Relaxed point defects in Sr2SnO3 (P21/c)

Each is one defect in a periodic cell, named by the atoms that it adds and removes. Nearby atoms may have rearranged, and its site needn't be the most stable one. Unless it was free, the lattice is the bulk crystal's, which may come from another functional.

One interstitial Sn atom (O48Sn17Sr32, charge +4), loosely relaxed in r2SCAN:
97
Lattice="0.1525 -10.6199 -7.4533 -0.1525 -10.6199 7.4533 -10.6707 0 -7.4591" pbc="T T T"
O -9.194 -11.4 -12.185
O -9.417 -8.229 -12.196
Sr -9.192 -13.447 -10.621
O -6.623 -13.052 -10.201
O -6.632 -9.864 -10.144
Sr -9.233 -9.702 -10.143
O -7.333 -6.61 -9.782
Sn -9.334 -6.321 -9.721
Sn -6.738 -11.535 -8.782
O -8.816 -11.708 -8.725
Sr -6.599 -15.159 -8.525
O -9.492 -18.351 -8.383
O -9.26 -15.16 -8.413
O -9.23 -4.62 -8.443
O -4.066 -7.664 -8.281
O -9.574 -7.88 -8.212
Sr -6.576 -8.101 -8.009
Sr -3.962 -13.095 -7.002
Sr -9.274 -2.552 -6.936
Sr -8.97 -13.303 -6.757
O -6.697 -6.095 -6.485
O -6.608 -16.779 -6.43
O -6.427 -13.598 -6.446
Sr -9.268 -16.869 -6.33
Sr -9.427 -6.171 -6.288
Sr -3.91 -6.084 -6.273
Sn -9.285 -20.35 -6.152
Sn -3.883 -9.698 -6.218
O -7.239 -9.406 -6.072
O -1.908 -9.261 -6.021
Sn -9.148 -9.735 -5.881
O -3.296 -14.717 -5.289
Sr -1.18 -11.443 -5.17
Sn -6.686 -4.394 -5.203
Sn -1.293 -15.041 -5.128
O -8.683 -4.134 -5.136
Sn -6.598 -15.116 -5.015
O -8.629 -14.921 -5.003
Sr -6.758 -0.883 -4.858
Sr -6.501 -11.467 -4.825
O -3.872 -11.397 -4.809
O -4.313 -8.239 -4.826
O -9.034 -11.4 -4.676
O -9.623 -8.253 -4.646
Sr -6.63 -18.434 -4.284
Sr -6.677 -7.712 -4.296
Sr -1.177 -7.735 -4.342
Sr -4.054 -13.544 -3.296
Sr -4.392 -2.993 -3.216
Sr -9.195 -13.404 -3.103
O -1.089 -13.068 -3.001
O -1.363 -9.771 -2.889
O -6.477 -13.021 -2.795
Sr -4.133 -9.677 -2.769
O -6.698 -9.801 -2.749
Sr -4.122 -20.429 -2.467
Sr -9.427 -9.817 -2.486
O -1.996 -6.37 -2.451
Sn -9.401 -6.241 -2.356
Sn -4.029 -6.192 -2.438
O -1.954 -17.11 -2.281
Sn -3.977 -16.85 -2.305
O -7.382 -6.515 -2.287
Sn -1.569 -11.506 -1.913
O -3.263 -1.419 -1.775
O -3.478 -11.814 -1.605
O -8.658 -11.771 -1.322
Sn -6.654 -11.521 -1.347
Sr -6.745 -15.15 -1.202
Sr -1.274 -15.101 -1.181
Sr -1.306 -4.343 -1.184
O -4.122 -4.535 -1.072
Sn -1.395 -0.848 -1.078
O -3.929 -15.116 -0.992
O -4.172 -7.701 -1.023
Sr -1.494 -7.945 -0.683
Sr -1.308 -18.739 -0.566
Sr -6.706 -8.175 -0.589
Sr -4.196 -13.053 0.461
Sn -0.545 -11.015 0.472
O -6.64 -13.543 0.792
O -1.104 -2.964 0.885
O -1.472 -6.174 0.985
O -1.328 -16.503 1.072
O -0.879 -12.929 1.107
Sr -4.104 -6.163 1.089
Sn -4.091 -9.786 1.392
O -7.409 -9.433 1.424
O -1.9 -9.873 1.516
O -3.231 -14.439 2.289
Sn -1.28 -14.917 2.434
O -4.338 -11.405 2.738
O -4.126 -8.311 2.808
Sr -1.486 -7.861 3.214
Sr -1.907 -11.761 3.294
O -1.512 -9.835 4.899
O -0.761 -12.87 5.113

One interstitial Sn atom (O48Sn17Sr32, charge +2), loosely relaxed in r2SCAN:
97
Lattice="0.1525 -10.6199 -7.4533 -0.1525 -10.6199 7.4533 -10.6707 0 -7.4591" pbc="T T T"
O -9.19 -11.378 -12.196
O -9.37 -8.206 -12.168
Sr -9.18 -13.423 -10.648
O -6.649 -13.052 -10.28
O -6.653 -9.836 -10.151
Sr -9.239 -9.717 -10.096
Sn -9.298 -6.249 -9.757
Sn -6.691 -11.552 -8.823
O -8.727 -11.71 -8.746
O -9.237 -15.199 -8.503
Sr -6.667 -15.179 -8.532
O -9.558 -18.373 -8.432
O -9.2 -4.586 -8.44
O -9.503 -7.79 -8.294
O -4.139 -7.677 -8.276
Sr -6.648 -8.09 -8.029
Sr -3.993 -13.134 -6.98
Sr -9.363 -2.517 -7.004
Sr -9.217 -13.232 -6.84
O -6.636 -16.783 -6.484
O -6.478 -13.576 -6.532
O -6.738 -6.1 -6.488
Sr -9.3 -16.85 -6.389
Sr -9.421 -6.17 -6.318
Sn -3.878 -9.731 -6.23
O -7.358 -9.475 -6.164
Sr -3.93 -6.125 -6.246
Sn -9.333 -20.341 -6.134
Sn -9.293 -9.816 -5.968
O -1.945 -9.214 -5.876
O -3.332 -14.76 -5.275
Sn -1.31 -14.988 -5.154
Sn -6.732 -4.417 -5.18
O -8.731 -4.095 -5.209
Sn -6.636 -15.085 -5.092
O -8.666 -14.884 -5.102
Sr -1.222 -11.393 -4.95
Sr -6.556 -11.471 -4.885
O -4.454 -8.309 -4.874
Sr -6.738 -0.884 -4.923
O -3.907 -11.424 -4.828
O -9.052 -11.469 -4.712
O -9.619 -8.314 -4.647
O -4.187 -18.893 -4.543
Sr -6.712 -18.423 -4.309
Sr -6.783 -7.812 -4.339
Sr -1.115 -7.652 -4.293
Sr -4.058 -13.517 -3.274
Sr -4.486 -3.062 -3.216
Sr -9.152 -13.424 -3.114
O -0.963 -12.937 -2.862
O -6.485 -13.04 -2.831
O -6.685 -9.835 -2.778
O -1.289 -9.768 -2.782
Sr -4.063 -9.711 -2.784
Sr -9.495 -9.899 -2.517
Sr -4.14 -20.445 -2.449
O -7.448 -17.146 -2.35
Sn -9.423 -6.277 -2.41
O -2.044 -6.338 -2.438
Sn -4.074 -6.228 -2.443
O -2.025 -17.191 -2.278
Sn -4.035 -16.866 -2.311
O -7.412 -6.565 -2.325
O -3.18 -1.606 -1.714
O -3.381 -11.814 -1.633
Sn -1.424 -11.465 -1.618
Sn -6.588 -11.524 -1.382
Sr -1.253 -15.087 -1.329
O -8.581 -11.754 -1.299
Sr -1.354 -4.321 -1.183
Sr -6.706 -15.112 -1.148
O -4.187 -4.58 -1.064
O -3.981 -15.126 -0.999
O -4.228 -7.734 -1.034
Sn -1.443 -0.815 -0.845
Sr -1.393 -7.91 -0.731
Sr -6.729 -8.207 -0.63
Sr -1.364 -18.732 -0.502
Sr -4.043 -13.064 0.461
O -1.029 -13.657 0.576
O -6.543 -13.545 0.869
O -1.388 -5.989 0.897
O -1.217 -2.841 0.899
Sn -1.12 -10.874 1.013
O -1.352 -16.665 1.129
Sr -4.092 -6.225 1.075
O -2.188 -9.07 1.225
O -7.463 -9.449 1.365
Sn -4.203 -9.726 1.472
Sn -1.304 -14.872 2.22
O -3.326 -14.513 2.332
O -4.283 -11.364 2.893
Sr -1.457 -7.862 3.266
Sr -1.969 -12.027 3.673
O -1.558 -9.888 4.944
O -0.552 -12.768 5.461

One interstitial Sn atom (O48Sn17Sr32, charge +3, atomic moments summing to 0.7 μB), loosely relaxed in r2SCAN:
97
Lattice="0.1525 -10.6199 -7.4533 -0.1525 -10.6199 7.4533 -10.6707 0 -7.4591" pbc="T T T"
O -9.191 -11.391 -12.198
O -9.39 -8.213 -12.175
Sr -9.198 -13.429 -10.631
O -6.63 -13.057 -10.253
O -6.635 -9.839 -10.16
Sr -9.246 -9.7 -10.124
Sn -9.318 -6.233 -9.81
O -8.748 -11.708 -8.75
Sn -6.692 -11.538 -8.824
Sr -6.586 -15.176 -8.548
O -9.228 -4.582 -8.453
O -9.505 -18.333 -8.363
O -9.224 -15.148 -8.416
O -9.593 -7.772 -8.359
O -4.142 -7.667 -8.337
Sr -6.632 -8.083 -8.033
Sr -3.948 -13.103 -7.012
Sr -9.301 -2.539 -6.958
Sr -8.943 -13.278 -6.799
O -6.433 -13.584 -6.503
O -6.717 -6.098 -6.501
O -6.594 -16.769 -6.433
Sr -9.275 -16.837 -6.315
Sr -9.415 -6.177 -6.338
Sr -3.938 -6.134 -6.294
Sn -3.851 -9.71 -6.242
Sn -9.304 -20.333 -6.147
O -7.207 -9.412 -6.087
O -1.9 -9.204 -5.954
Sn -9.147 -9.735 -5.904
O -3.289 -14.715 -5.288
Sn -6.716 -4.423 -5.178
O -8.719 -4.13 -5.166
Sn -1.281 -15.036 -5.125
Sr -1.183 -11.409 -5.086
Sn -6.572 -15.089 -5.037
O -8.601 -14.876 -5.028
O -4.37 -8.266 -4.874
Sr -6.746 -0.9 -4.909
Sr -6.481 -11.438 -4.819
O -3.857 -11.393 -4.839
O -8.967 -11.372 -4.635
O -9.576 -8.247 -4.611
Sr -6.636 -18.438 -4.299
Sr -6.712 -7.735 -4.308
Sr -1.143 -7.654 -4.306
Sr -4.032 -13.512 -3.292
Sr -4.421 -3.02 -3.23
Sr -9.161 -13.369 -3.104
O -1.06 -12.991 -2.967
O -1.334 -9.745 -2.858
O -6.454 -13.008 -2.785
Sr -4.091 -9.657 -2.794
O -6.657 -9.797 -2.727
Sr -9.411 -9.827 -2.48
Sr -4.142 -20.414 -2.426
O -7.462 -17.168 -2.369
Sn -3.999 -16.855 -2.358
O -1.966 -6.4 -2.358
Sn -3.998 -6.227 -2.398
O -1.982 -17.147 -2.287
O -7.39 -6.541 -2.279
Sn -9.404 -6.241 -2.349
Sn -1.525 -11.461 -1.804
O -3.198 -1.458 -1.802
O -3.465 -11.772 -1.634
O -8.609 -11.748 -1.289
Sn -6.602 -11.51 -1.327
Sr -6.725 -15.122 -1.181
Sr -1.27 -15.078 -1.243
Sr -1.281 -4.319 -1.216
O -4.109 -4.547 -1.068
O -3.975 -15.133 -1.042
O -4.157 -7.722 -0.961
Sn -1.401 -0.817 -0.958
Sr -6.69 -8.183 -0.585
Sr -1.449 -8.011 -0.635
Sr -1.302 -18.71 -0.535
Sr -4.112 -13.095 0.444
O -1.39 -13.338 0.637
Sn -0.668 -11.236 0.665
O -6.602 -13.561 0.849
O -1.128 -2.958 0.873
O -1.452 -6.207 1.043
O -1.313 -16.525 1.066
Sr -4.085 -6.18 1.122
Sn -4.097 -9.813 1.424
O -7.428 -9.435 1.404
O -1.941 -9.897 1.57
Sn -1.375 -14.795 2.247
O -3.395 -14.605 2.311
O -4.329 -11.437 2.779
O -4.134 -8.332 2.846
Sr -1.449 -7.871 3.237
Sr -1.936 -11.727 3.474
O -1.495 -9.821 4.974
O -0.655 -12.778 5.253

One interstitial Sn atom (O48Sn17Sr32, charge +1, atomic moments summing to 0.6 μB), loosely relaxed in r2SCAN:
97
Lattice="0.1525 -10.6199 -7.4533 -0.1525 -10.6199 7.4533 -10.6707 0 -7.4591" pbc="T T T"
O -9.195 -11.384 -12.2
O -9.39 -8.21 -12.156
Sr -9.184 -13.431 -10.649
O -6.665 -13.07 -10.284
O -6.677 -9.829 -10.136
Sr -9.256 -9.719 -10.089
Sn -9.282 -6.176 -9.859
O -8.728 -11.735 -8.776
Sn -6.696 -11.564 -8.828
O -9.246 -15.189 -8.475
Sr -6.675 -15.173 -8.514
O -9.176 -4.56 -8.465
O -9.566 -18.36 -8.414
O -9.53 -7.705 -8.443
O -4.183 -7.66 -8.296
Sr -6.674 -8.089 -8.046
Sr -3.986 -13.156 -6.972
Sr -9.35 -2.516 -7.01
Sr -9.293 -13.167 -6.835
O -6.628 -16.786 -6.465
O -6.458 -13.568 -6.542
O -6.736 -6.095 -6.507
Sr -9.304 -16.829 -6.367
Sr -9.407 -6.183 -6.38
Sr -3.951 -6.125 -6.267
Sn -3.875 -9.734 -6.238
Sn -9.353 -20.339 -6.133
O -7.289 -9.444 -6.12
Sn -9.29 -9.769 -5.989
O -1.939 -9.221 -5.865
O -3.318 -14.8 -5.294
Sn -1.291 -15.007 -5.162
Sn -6.745 -4.424 -5.18
O -8.751 -4.119 -5.226
Sn -6.628 -15.072 -5.098
O -8.657 -14.835 -5.134
Sr -6.559 -11.455 -4.901
O -3.9 -11.432 -4.858
Sr -1.223 -11.401 -4.934
O -4.429 -8.303 -4.872
Sr -6.725 -0.87 -4.921
O -9.025 -11.428 -4.699
O -9.567 -8.295 -4.572
O -4.159 -18.948 -4.504
Sr -6.671 -18.444 -4.314
Sr -6.782 -7.812 -4.328
Sr -1.129 -7.656 -4.281
Sr -4.08 -13.546 -3.306
Sr -4.5 -3.056 -3.215
Sr -9.146 -13.39 -3.124
O -0.952 -12.94 -2.857
O -6.49 -13.034 -2.827
O -6.665 -9.833 -2.756
O -1.299 -9.78 -2.772
Sr -4.06 -9.714 -2.789
Sr -9.478 -9.901 -2.532
Sr -4.147 -20.452 -2.418
O -7.428 -17.118 -2.391
Sn -9.425 -6.273 -2.399
O -2.037 -6.332 -2.431
Sn -4.075 -6.231 -2.444
O -2.029 -17.208 -2.252
Sn -4.039 -16.875 -2.343
O -7.415 -6.566 -2.296
O -3.409 -11.849 -1.717
O -3.152 -1.654 -1.665
Sn -1.453 -11.48 -1.596
Sr -1.256 -15.088 -1.359
Sn -6.567 -11.524 -1.37
O -8.565 -11.741 -1.289
Sr -6.702 -15.104 -1.154
Sr -1.355 -4.314 -1.183
O -4.189 -4.601 -1.056
O -3.995 -15.134 -1.031
O -4.221 -7.749 -1.042
Sn -1.431 -0.82 -0.812
Sr -1.36 -7.924 -0.738
Sr -6.711 -8.215 -0.614
Sr -1.351 -18.747 -0.49
Sr -4.029 -13.064 0.431
O -1.109 -13.664 0.541
O -1.345 -5.954 0.848
O -6.555 -13.544 0.881
O -1.201 -2.84 0.914
Sn -1.272 -10.915 1.016
O -1.362 -16.672 1.149
Sr -4.051 -6.289 1.083
O -2.126 -8.966 1.264
O -7.489 -9.442 1.365
Sn -4.113 -9.805 1.498
Sn -1.347 -14.855 2.207
O -3.374 -14.539 2.32
O -4.362 -11.392 3.031
Sr -1.398 -7.886 3.312
Sr -1.998 -12.033 3.708
O -1.561 -9.9 4.974
O -0.532 -12.755 5.483

O in place of one Sr atom (O49Sn16Sr31, charge -2), loosely relaxed in r2SCAN:
96
Lattice="0.1525 -10.6199 -7.4533 -0.1525 -10.6199 7.4533 -10.6707 0 -7.4591" pbc="T T T"
O -9.198 -11.53 -12.343
O -9.509 -8.308 -11.967
Sr -9.217 -13.458 -10.664
Sn -9.283 -6.144 -9.983
O -6.274 -9.822 -9.894
Sr -9.594 -9.583 -9.826
O -7.444 -6.872 -9.452
Sn -6.752 -11.612 -9.165
O -8.699 -11.648 -9.076
O -3.24 -11.775 -8.955
O -10.08 -7.46 -8.641
O -9.266 -4.51 -8.575
O -9.382 -15.222 -8.479
O -9.496 -18.29 -8.243
Sr -6.919 -14.879 -7.868
Sr -6.351 -8.285 -7.859
O -6.081 -12.513 -7.599
Sr -9.397 -2.499 -6.988
Sr -3.761 -13.147 -6.869
O -6.38 -3.075 -6.579
Sr -9.346 -6.246 -6.52
O -6.661 -6.208 -6.46
Sr -9.474 -16.58 -6.284
Sr -3.96 -6.198 -6.268
Sn -9.413 -20.329 -6.053
O -6.875 -16.831 -6.117
Sr -4.12 -16.585 -6.095
Sn -3.96 -9.802 -6.118
Sn -9.308 -9.736 -6.118
O -7.385 -20.091 -5.965
O -7.262 -9.625 -6.021
O -1.949 -9.407 -6.02
O -5.536 -14.305 -5.664
O -8.385 -14.307 -5.499
Sr -6.977 -12.028 -5.365
O -8.698 -4.173 -5.297
Sr -6.616 -0.984 -5.22
Sn -1.015 -15.014 -5.075
Sn -6.703 -4.496 -5.081
O -3.34 -4.188 -5.065
O -2.986 -14.793 -4.923
Sr -1.236 -11.471 -4.809
O -3.822 -11.431 -4.757
O -4.417 -18.876 -4.743
O -4.306 -8.297 -4.714
O -9.463 -8.182 -4.738
Sn -6.884 -15.298 -4.56
O -9.503 -11.225 -4.645
Sr -1.352 -7.777 -4.27
Sr -6.827 -18.539 -4.167
Sr -6.769 -7.855 -4.218
Sr -9.463 -13.392 -3.367
Sr -4.179 -13.468 -3.344
Sr -4.069 -2.837 -3.165
O -6.561 -2.318 -3.153
O -6.641 -12.98 -3.026
Sr -3.893 -20.348 -2.734
O -0.929 -12.896 -2.719
Sr -4.112 -9.842 -2.684
O -1.473 -9.787 -2.742
Sr -9.449 -9.745 -2.58
O -6.818 -9.69 -2.503
Sn -3.971 -16.839 -2.352
O -2.133 -6.444 -2.391
O -1.943 -17.048 -2.33
Sn -9.312 -6.246 -2.292
Sn -4.182 -6.168 -2.253
O -7.291 -6.345 -2.033
O -3.42 -11.919 -1.574
O -8.834 -11.837 -1.513
Sn -6.811 -11.582 -1.491
Sn -1.357 -0.908 -1.44
Sn -1.434 -11.497 -1.295
Sr -1.227 -14.939 -1.209
Sr -1.332 -4.502 -1.176
Sr -6.777 -15.237 -1.106
O -4.116 -15.198 -1.012
O -3.928 -4.47 -0.982
O -4.112 -18.328 -0.906
O -4.268 -7.566 -0.695
Sr -1.358 -18.716 -0.535
Sr -1.671 -8.032 -0.526
Sr -6.778 -8.086 -0.417
Sr -4.074 -13.165 0.47
O -1.608 -13.468 0.766
O -1.155 -2.941 0.866
O -1.467 -16.709 1.039
O -1.323 -6.079 1.044
Sn -4.114 -9.694 1.306
O -2.125 -9.31 1.573
Sn -1.467 -14.9 2.256
Sr -1.357 -11.479 2.402
O -4.131 -11.414 2.659
Sr -1.24 -7.699 3.177
O -1.291 -12.987 4.543
O -1.46 -9.739 4.759

O in place of one Sr atom (O49Sn16Sr31, charge -4), relaxed in r2SCAN:
96
Lattice="0.1525 -10.6199 -7.4533 -0.1525 -10.6199 7.4533 -10.6707 0 -7.4591" pbc="T T T"
Sn -9.242 -9.555 -13.209
O -9.075 -11.536 -11.841
O -9.135 -8.491 -11.391
Sr -9.343 -13.524 -10.612
O -6.492 -9.859 -10.053
Sn -9.191 -6.258 -9.81
Sr -9.28 -10.031 -9.706
O -3.15 -11.758 -8.885
O -9.408 -15.199 -8.7
O -8.404 -12.123 -8.729
Sn -6.43 -11.585 -8.678
Sr -6.478 -15.052 -8.63
O -4.246 -7.633 -8.374
O -9.254 -4.434 -8.428
O -9.448 -7.654 -8.3
Sr -6.628 -8.126 -7.977
Sr -9.422 -13.365 -6.929
Sr -3.766 -13.077 -6.89
Sr -9.323 -2.289 -6.858
O -6.407 -16.576 -6.561
O -6.146 -13.581 -6.55
O -6.394 -2.88 -6.506
O -9.852 -18.221 -6.41
O -6.733 -6.077 -6.403
Sn -9.349 -9.791 -6.277
Sr -4.018 -6.188 -6.255
Sr -9.372 -6.094 -6.326
Sn -3.872 -9.698 -6.099
O -7.335 -9.516 -6.061
O -7.353 -20.019 -5.963
O -1.903 -9.231 -5.844
O -3.255 -14.772 -5.191
O -8.686 -3.993 -5.219
Sn -6.539 -15.042 -5.106
Sn -1.238 -14.979 -5.118
O -8.445 -14.411 -5.087
Sn -6.69 -4.362 -5.072
O -3.324 -4.046 -5.141
Sr -6.696 -11.611 -4.925
O -9.465 -11.456 -4.875
O -9.651 -8.295 -4.896
Sr -1.182 -11.315 -4.764
O -3.837 -11.414 -4.74
O -4.441 -8.29 -4.71
Sr -6.696 -0.817 -4.722
Sr -0.689 -7.501 -4.488
Sr -6.792 -18.411 -4.221
Sr -6.785 -7.86 -4.25
Sr -9.455 -13.513 -3.168
Sr -3.954 -13.441 -3.182
Sr -3.88 -2.789 -3.151
O -6.822 -9.957 -2.944
Sr -9.446 -9.899 -2.869
O -1.2 -13.048 -2.804
O -6.382 -12.975 -2.737
Sn -9.426 -6.11 -2.748
O -6.25 -2.362 -2.717
Sr -3.995 -20.307 -2.559
O -1.345 -9.874 -2.615
Sr -4.039 -9.697 -2.601
O -1.8 -6.394 -2.467
Sn -4.046 -16.82 -2.368
Sn -3.843 -6.234 -2.419
O -2.024 -17.187 -2.274
O -7.439 -6.429 -2.334
O -7.328 -17.069 -2.214
O -9.908 -7.846 -1.816
O -8.767 -11.838 -1.51
O -3.409 -11.784 -1.417
Sn -6.759 -11.408 -1.398
Sn -1.294 -0.826 -1.419
Sn -1.391 -11.582 -1.321
Sr -1.356 -15.166 -1.122
Sr -6.74 -14.974 -1.131
O -3.859 -4.505 -1.071
Sr -1.231 -4.424 -1.136
O -4.061 -15.094 -1.021
O -3.836 -7.712 -0.976
Sr -1.341 -8.099 -0.639
Sr -1.056 -18.63 -0.394
Sr -7.97 -7.587 -0.2
Sr -4.12 -13.069 0.558
O -1.285 -13.519 0.817
O -1.345 -6.031 0.942
O -1.157 -2.826 0.922
O -1.766 -16.606 0.953
Sr -4.085 -6.232 1.064
Sn -4.118 -9.674 1.335
O -2.067 -9.368 1.388
Sn -1.455 -15.008 2.261
Sr -1.439 -11.465 2.508
O -4.062 -11.396 2.704
O -4.356 -8.231 2.815
Sr -1.371 -7.817 3.217
O -1.52 -9.925 4.543
O -1.233 -13.002 4.662

O in place of one Sr atom (O49Sn16Sr31, charge -3, atomic moments summing to 0.7 μB), loosely relaxed in r2SCAN:
96
Lattice="0.1525 -10.6199 -7.4533 -0.1525 -10.6199 7.4533 -10.6707 0 -7.4591" pbc="T T T"
O -9.206 -11.441 -12.261
O -9.525 -8.225 -12.11
Sr -9.143 -13.412 -10.553
O -6.454 -9.836 -10.395
Sr -9.451 -9.663 -9.996
Sn -9.276 -6.17 -9.943
O -7.395 -6.836 -9.504
O -8.627 -11.634 -8.99
Sn -6.639 -11.5 -9.015
O -3.227 -11.798 -8.944
O -9.949 -7.57 -8.614
O -9.422 -15.235 -8.512
O -9.253 -4.537 -8.515
O -9.53 -18.299 -8.214
Sr -6.968 -14.887 -7.933
Sr -6.427 -8.33 -7.924
O -6.09 -12.71 -7.521
Sr -3.781 -13.144 -6.855
Sr -9.297 -2.497 -6.918
O -6.469 -3.005 -6.557
Sr -9.325 -6.259 -6.475
O -6.665 -6.214 -6.457
Sr -9.497 -16.593 -6.294
Sr -3.997 -6.192 -6.284
O -6.856 -16.793 -6.215
Sn -9.433 -20.311 -6.135
Sr -4.087 -16.544 -6.106
Sn -9.332 -9.752 -6.1
Sn -3.974 -9.789 -6.096
O -7.288 -9.604 -5.986
O -1.957 -9.41 -6.034
O -8.397 -14.289 -5.536
O -5.472 -14.335 -5.542
Sr -7.002 -12.044 -5.388
O -8.695 -4.201 -5.201
Sn -6.689 -4.456 -5.065
O -3.369 -4.184 -5.053
Sn -0.96 -15.017 -5.048
Sr -6.664 -0.849 -5.002
O -2.929 -14.762 -4.924
Sr -1.221 -11.486 -4.816
O -4.338 -18.819 -4.748
O -3.826 -11.423 -4.745
O -4.272 -8.283 -4.674
O -9.488 -8.193 -4.711
Sn -6.922 -15.3 -4.583
O -9.516 -11.239 -4.607
Sr -6.823 -18.482 -4.273
Sr -1.357 -7.783 -4.283
Sr -6.769 -7.863 -4.232
Sr -4.192 -13.481 -3.355
Sr -9.451 -13.395 -3.353
Sr -4.135 -2.856 -3.124
O -6.679 -13.038 -3.027
O -6.592 -2.327 -3.008
O -1.438 -9.793 -2.767
Sr -3.995 -20.386 -2.735
O -0.889 -12.886 -2.714
Sr -4.094 -9.857 -2.664
Sr -9.449 -9.759 -2.571
O -6.813 -9.704 -2.513
Sn -4.024 -16.83 -2.36
O -2.07 -6.444 -2.366
O -2 -17.044 -2.324
Sn -9.404 -6.28 -2.315
Sn -4.114 -6.17 -2.235
O -7.373 -6.39 -2.148
O -3.386 -11.937 -1.573
O -8.811 -11.848 -1.485
Sn -6.789 -11.602 -1.5
Sn -1.358 -0.901 -1.433
Sn -1.397 -11.482 -1.299
Sr -1.271 -14.924 -1.22
Sr -6.79 -15.229 -1.097
Sr -1.297 -4.469 -1.137
O -4.158 -15.2 -0.985
O -4.191 -18.342 -0.943
O -3.868 -4.487 -0.946
O -4.226 -7.591 -0.707
Sr -1.397 -18.719 -0.557
Sr -6.76 -8.057 -0.48
Sr -1.574 -8.065 -0.541
Sr -4.122 -13.126 0.492
O -1.642 -13.465 0.771
O -1.059 -2.933 0.905
O -1.507 -16.707 1.021
O -1.278 -6.079 1.036
Sn -4.106 -9.67 1.306
O -7.562 -9.444 1.361
O -2.109 -9.328 1.535
Sn -1.497 -14.903 2.248
Sr -1.379 -11.484 2.427
O -4.121 -11.402 2.673
Sr -1.299 -7.714 3.177
O -1.256 -12.992 4.568
O -1.501 -9.745 4.745

O in place of one Sn atom (O49Sn15Sr32, charge -2), loosely relaxed in r2SCAN:
96
Lattice="0.1525 -10.6199 -7.4533 -0.1525 -10.6199 7.4533 -10.6707 0 -7.4591" pbc="T T T"
O -9.437 -11.592 -12.153
O -9.999 -7.642 -11.439
Sr -9.324 -13.442 -10.614
Sr -9.189 -9.703 -10.596
O -6.522 -9.851 -10.321
Sn -9.405 -6.288 -9.953
Sn -6.611 -11.576 -8.987
O -8.622 -11.751 -8.93
Sr -6.647 -15.166 -8.587
O -9.275 -15.115 -8.552
O -9.639 -18.407 -8.363
O -9.46 -7.705 -8.384
O -9.212 -4.286 -8.193
Sr -6.782 -8.14 -8.108
Sr -9.263 -13.217 -6.906
Sr -3.949 -13.109 -6.924
Sr -9.398 -2.361 -6.811
O -6.52 -13.536 -6.57
O -6.497 -16.707 -6.499
O -6.722 -6.107 -6.525
O -6.46 -2.876 -6.502
Sr -9.357 -6.062 -6.402
Sr -4.078 -6.137 -6.374
Sn -9.346 -9.733 -6.156
Sr -9.308 -17.331 -6.051
Sn -4.015 -9.757 -6.139
O -7.323 -9.457 -6.084
O -1.986 -9.464 -6.091
O -8.003 -19.407 -5.648
O -8.717 -14.932 -5.189
O -3.301 -4.126 -5.152
Sr -7.076 -0.484 -5.156
Sn -6.685 -15.05 -5.119
Sn -1.254 -14.952 -5.138
O -3.282 -14.692 -5.143
O -8.691 -4.123 -5.064
Sn -6.691 -4.329 -5.048
Sr -6.694 -11.497 -4.88
Sr -1.22 -11.452 -4.89
O -9.295 -11.483 -4.759
O -4.044 -11.413 -4.721
O -9.56 -8.254 -4.692
O -4.292 -8.253 -4.734
Sr -6.388 -18.388 -4.319
Sr -6.777 -7.782 -4.306
Sr -1.641 -7.795 -4.3
Sr -4.086 -2.826 -3.228
Sr -9.335 -13.555 -3.111
Sr -4.002 -13.428 -3.137
O -6.584 -2.445 -2.985
O -6.592 -13.05 -2.805
O -1.315 -13.058 -2.8
O -6.795 -9.865 -2.784
O -1.539 -9.856 -2.765
Sr -9.453 -9.754 -2.645
Sr -4.145 -9.776 -2.572
Sr -4.019 -20.413 -2.463
O -7.492 -17.17 -2.484
Sn -4.034 -16.794 -2.369
O -2.022 -17.111 -2.282
O -2.085 -6.478 -2.265
Sn -9.503 -6.262 -2.324
O -7.498 -6.612 -2.244
Sn -4.098 -6.335 -2.184
O -3.283 -1.278 -1.483
O -8.842 -11.741 -1.411
Sn -6.815 -11.547 -1.395
Sn -1.388 -11.514 -1.402
Sn -1.273 -0.888 -1.36
O -3.45 -11.721 -1.286
Sr -1.2 -4.443 -1.199
Sr -6.894 -15.125 -1.112
Sr -1.32 -15.087 -1.075
O -4.356 -18.317 -0.978
O -4.02 -15.118 -0.979
O -4.094 -4.551 -0.985
Sr -1.247 -8.147 -0.67
O -4.122 -7.873 -0.717
Sr -1.393 -18.752 -0.56
Sr -6.984 -8.236 -0.345
Sr -4.177 -13.093 0.6
O -1.279 -2.869 0.837
O -1.57 -16.779 0.996
O -1.08 -13.617 0.966
O -1.407 -6.078 0.986
O -5.675 -9.671 1.108
Sr -4.039 -6.131 1.14
O -1.919 -9.463 1.3
Sn -3.84 -9.652 1.596
Sn -1.418 -15.117 2.369
Sr -1.245 -11.59 2.572
O -3.817 -11.422 2.621
O -3.955 -8.163 2.952
Sr -1.36 -7.738 3.188
O -1.085 -12.978 4.682
O -1.482 -9.822 4.696
